Relaxed point defects in Sc2C3O9 (R-3c)

Each is one defect in a periodic cell, named by the atoms that it adds and removes. Nearby atoms may have rearranged, and its site needn't be the most stable one. Unless it was free, the lattice is the bulk crystal's, which may come from another functional.

B in place of one C atom (BC23O72Sc16, charge -1), relaxed in r2SCAN:
112
Lattice="0 9.0468 7.0907 7.8347 -4.5234 7.0907 7.8347 4.5234 -7.0907" pbc="T T T"
O 9.043 3.261 -4.414
O 6.164 4.106 -4.354
O 8.324 6.213 -4.392
Sc 7.892 4.536 -3.335
C 6.406 2.093 -1.791
O 7.034 3.22 -1.778
O 9.25 4.528 -1.775
B 10.642 4.524 -1.774
O 7.028 5.821 -1.766
C 6.403 6.949 -1.751
O 5.573 1.816 -0.869
O 9.529 8.656 -0.858
O 2.704 0.981 -0.835
O 10.53 0.952 -0.788
O 13.496 1.794 -0.809
O 3.394 3.93 -0.837
O 11.294 3.871 -0.784
O 6.625 7.784 -0.811
O 7.34 10.725 -0.829
Sc 7.894 4.508 -0.213
Sc 3.913 2.265 0.172
Sc 11.758 2.297 0.16
Sc 7.843 9.037 0.166
O 8.325 2.834 0.85
O 6.167 4.932 0.811
O 9.04 5.79 0.863
C 5.323 -0.155 1.739
O 4.709 0.984 1.733
O 4.673 3.562 1.725
C 5.328 4.68 1.727
C 13.162 -0.16 1.82
O 12.507 0.958 1.822
O 2.428 2.247 1.761
C 1.13 2.266 1.766
C 8.964 2.256 1.782
O 10.262 2.272 1.789
O 12.539 3.537 1.811
C 13.155 4.675 1.802
C 9.228 6.632 1.791
O 8.587 7.764 1.775
C 5.05 9.047 1.773
O 6.347 9.048 1.772
O 8.585 10.333 1.769
C 9.23 11.463 1.752
O 9.032 -1.274 2.721
O 6.151 -0.417 2.671
O 8.344 1.655 2.723
O 5.114 5.524 2.668
O 12.933 5.523 2.728
O 2.216 6.383 2.704
O 10.04 6.395 2.746
O 4.422 8.454 2.709
O 12.254 8.461 2.713
Sc 3.93 2.224 3.383
Sc 11.747 2.254 3.374
Sc 7.843 9.055 3.377
Sc 7.813 -0.003 3.718
Sc 3.933 6.763 3.695
Sc 11.744 6.791 3.733
O 3.467 0.651 4.329
O 2.705 3.562 4.339
O 11.229 0.59 4.383
O 5.665 2.734 4.352
O 13.404 2.705 4.418
O 10.54 3.534 4.385
O 7.338 7.368 4.371
O 9.527 9.437 4.403
O 6.628 10.302 4.361
C 6.447 -2.434 5.333
O 7.065 -1.288 5.328
O 9.304 0 5.318
C 10.603 -0.002 5.318
O 7.062 1.288 5.307
C 6.447 2.435 5.302
C 2.517 4.376 5.287
C 10.365 4.37 5.326
O 3.176 5.501 5.305
O 11.028 5.487 5.329
O 5.416 6.766 5.305
C 6.714 6.777 5.309
O 13.25 6.8 5.328
C 14.548 6.791 5.324
O 3.195 8.08 5.303
O 11.005 8.063 5.329
C 2.531 9.196 5.311
C 10.346 9.189 5.35
O 6.654 3.246 6.268
O 9.543 4.13 6.271
O 7.343 6.196 6.252
Sc 7.813 0.002 6.918
Sc 3.911 6.778 6.898
Sc 11.768 6.806 6.939
Sc 7.838 4.52 7.261
O 8.349 -1.654 7.915
O 9.032 1.277 7.912
O 4.415 5.11 7.923
O 12.255 5.116 7.929
O 2.209 7.171 7.888
O 10.051 7.186 7.931
O 5.102 8.045 7.903
O 6.149 0.412 7.962
O 12.948 8.048 7.965
C 9.229 2.108 8.855
O 8.578 3.233 8.861
C 5.043 4.524 8.862
O 6.342 4.526 8.862
O 8.575 5.816 8.864
C 9.228 6.94 8.87
Sc 7.841 4.527 10.467
O 7.34 2.849 11.471
O 9.546 4.917 11.455
O 6.655 5.8 11.46

B in place of one C atom (BC23O72Sc16, charge +1), relaxed in r2SCAN:
112
Lattice="0 9.0468 7.0907 7.8347 -4.5234 7.0907 7.8347 4.5234 -7.0907" pbc="T T T"
O 8.319 6.173 -4.514
O 9.049 3.244 -4.365
O 6.119 4.001 -4.307
Sc 7.83 4.546 -3.46
O 9.74 5.098 -2.229
O 7.608 3.217 -1.763
B 10.895 4.447 -1.76
O 7.176 5.733 -1.762
C 6.501 6.869 -1.767
C 6.712 2.248 -1.694
O 2.916 1.118 -0.982
O 10.567 0.934 -0.823
O 13.513 1.72 -0.811
O 11.418 3.814 -0.807
O 3.39 4.057 -0.798
O 6.708 7.713 -0.85
O 9.555 8.658 -0.77
O 7.305 10.675 -0.833
O 5.856 2.328 -0.748
Sc 7.65 4.528 -0.036
Sc 3.989 2.376 0.105
Sc 11.826 2.115 0.214
Sc 7.821 9.038 0.199
O 8.982 5.81 0.739
O 6.031 5.161 0.893
O 8.32 2.958 0.987
C 1.12 2.247 1.648
O 4.723 1.142 1.748
O 2.421 2.296 1.692
C 9.204 6.605 1.724
C 13.136 -0.279 1.827
C 5.278 -0.039 1.772
O 12.495 0.848 1.823
C 8.983 2.28 1.842
O 10.279 2.255 1.773
O 12.601 3.42 1.79
O 4.617 3.697 1.766
C 13.156 4.596 1.795
O 8.547 7.723 1.791
C 5.035 9.045 1.795
O 6.335 9.07 1.813
O 8.572 10.33 1.796
C 9.22 11.454 1.779
C 5.258 4.823 1.851
O 10.048 6.309 2.623
O 8.926 -1.305 2.658
O 12.897 5.406 2.741
O 2.237 6.389 2.7
O 12.233 8.395 2.7
O 6.025 -0.346 2.755
O 8.38 1.642 2.759
O 4.41 8.509 2.768
O 5.12 5.549 2.873
Sc 3.863 2.455 3.282
Sc 11.762 2.209 3.389
Sc 7.838 9.052 3.414
Sc 7.788 -0.037 3.704
Sc 11.72 6.724 3.7
Sc 3.865 6.861 3.778
O 3.251 0.46 4.043
O 11.183 0.531 4.321
O 13.492 2.535 4.399
O 10.579 3.471 4.396
O 2.655 3.579 4.391
O 7.327 7.404 4.436
O 9.566 9.435 4.367
O 5.436 2.51 4.472
O 6.725 10.358 4.553
C 6.433 -2.457 5.313
O 6.98 -1.278 5.315
O 9.279 -0.06 5.299
C 10.574 0.004 5.302
O 7.088 1.304 5.326
C 10.325 4.315 5.315
O 10.948 5.456 5.318
O 13.219 6.733 5.304
C 14.519 6.75 5.319
O 10.995 8.022 5.312
O 3.089 8.089 5.349
C 10.369 9.157 5.316
C 2.548 9.269 5.279
C 6.356 2.371 5.354
C 2.508 4.401 5.364
O 3.179 5.509 5.359
C 6.679 6.811 5.359
O 5.381 6.872 5.366
O 6.537 3.256 6.241
O 9.472 4.058 6.222
O 7.281 6.166 6.274
Sc 7.8 -0.005 6.904
Sc 11.734 6.716 6.913
Sc 3.91 6.825 6.964
Sc 7.798 4.486 7.255
O 8.34 -1.734 7.774
O 6.123 0.387 7.948
O 12.243 5.028 7.902
O 2.174 7.192 7.91
O 10.053 7.157 7.932
O 5.058 8.197 7.91
O 9.027 1.203 7.952
O 4.409 5.191 8.011
O 12.956 7.931 7.983
O 8.594 5.746 8.838
C 9.198 6.897 8.838
C 9.22 2.07 8.863
O 8.543 3.177 8.852
C 5.028 4.515 8.893
O 6.328 4.485 8.874
Sc 7.826 4.488 10.463
O 6.651 5.802 11.428
O 7.318 2.836 11.491
O 9.51 4.986 11.483

B in place of one C atom (BC23O72Sc16, atomic moments summing to 0.9 μB), loosely relaxed in r2SCAN:
112
Lattice="0 9.0468 7.0907 7.8347 -4.5234 7.0907 7.8347 4.5234 -7.0907" pbc="T T T"
O 9.063 3.262 -4.386
O 6.147 4.045 -4.363
O 8.308 6.183 -4.391
Sc 7.846 4.503 -3.355
C 6.418 2.092 -1.774
O 7.064 3.216 -1.761
O 9.278 4.539 -1.776
B 10.646 4.525 -1.774
O 7.027 5.805 -1.795
C 6.414 6.947 -1.761
O 5.57 1.844 -0.859
O 11.31 3.786 -0.867
O 10.549 0.915 -0.769
O 2.685 0.987 -0.817
O 13.508 1.805 -0.805
O 3.39 3.933 -0.841
O 6.677 7.768 -0.823
O 9.548 8.667 -0.839
O 7.331 10.719 -0.819
Sc 7.846 4.542 -0.199
Sc 11.799 2.18 0.197
Sc 3.89 2.261 0.164
Sc 7.852 9.052 0.179
O 8.329 2.868 0.837
O 6.135 4.965 0.8
O 9.032 5.803 0.839
O 4.639 3.614 1.727
C 5.309 4.726 1.733
C 13.152 -0.197 1.809
C 5.31 -0.116 1.771
O 12.517 0.936 1.838
O 4.709 1.033 1.766
O 2.421 2.236 1.794
C 1.121 2.255 1.782
C 8.965 2.269 1.759
O 10.266 2.282 1.757
O 12.535 3.51 1.785
C 13.152 4.651 1.774
C 9.243 6.631 1.78
O 8.618 7.77 1.782
C 5.061 9.044 1.778
O 6.359 9.018 1.782
O 8.568 10.346 1.793
C 9.233 11.463 1.772
O 9.028 -1.277 2.71
O 6.124 -0.393 2.709
O 8.353 1.655 2.692
O 12.942 5.487 2.711
O 5.123 5.559 2.681
O 2.235 6.382 2.698
O 10.058 6.368 2.722
O 12.253 8.444 2.708
O 4.42 8.486 2.726
Sc 3.954 2.339 3.359
Sc 11.734 2.269 3.385
Sc 7.845 9.039 3.387
Sc 7.822 -0.002 3.707
Sc 3.925 6.81 3.72
Sc 11.766 6.766 3.716
O 5.672 2.734 4.346
O 2.697 3.581 4.345
O 11.228 0.59 4.375
O 3.5 0.723 4.417
O 13.394 2.707 4.432
O 10.511 3.53 4.368
O 7.354 7.359 4.384
O 9.529 9.452 4.419
O 6.643 10.299 4.386
C 6.458 -2.435 5.325
O 7.075 -1.292 5.319
O 9.304 0.006 5.314
C 10.603 0.002 5.312
O 7.064 1.288 5.303
C 6.453 2.434 5.306
C 2.524 4.396 5.304
C 10.35 4.362 5.317
O 3.191 5.51 5.316
O 11.029 5.469 5.319
O 5.418 6.799 5.319
C 6.716 6.782 5.323
O 13.249 6.791 5.32
C 14.548 6.784 5.327
O 10.992 8.04 5.313
O 3.176 8.088 5.323
C 2.513 9.204 5.324
C 10.348 9.167 5.35
O 6.645 3.24 6.272
O 9.535 4.128 6.267
O 7.33 6.189 6.267
Sc 7.821 0 6.918
Sc 3.923 6.799 6.922
Sc 11.758 6.765 6.922
Sc 7.836 4.52 7.266
O 8.353 -1.654 7.933
O 6.125 0.394 7.918
O 9.032 1.273 7.917
O 4.431 5.13 7.939
O 12.284 5.102 7.917
O 2.206 7.164 7.905
O 10.054 7.166 7.929
O 12.931 8.042 7.938
O 5.08 8.098 7.927
C 9.238 2.105 8.857
O 8.587 3.229 8.866
C 5.049 4.519 8.869
O 6.348 4.507 8.87
O 8.574 5.806 8.869
C 9.228 6.929 8.867
Sc 7.841 4.51 10.473
O 7.346 2.842 11.48
O 9.536 4.926 11.466
O 6.649 5.793 11.46
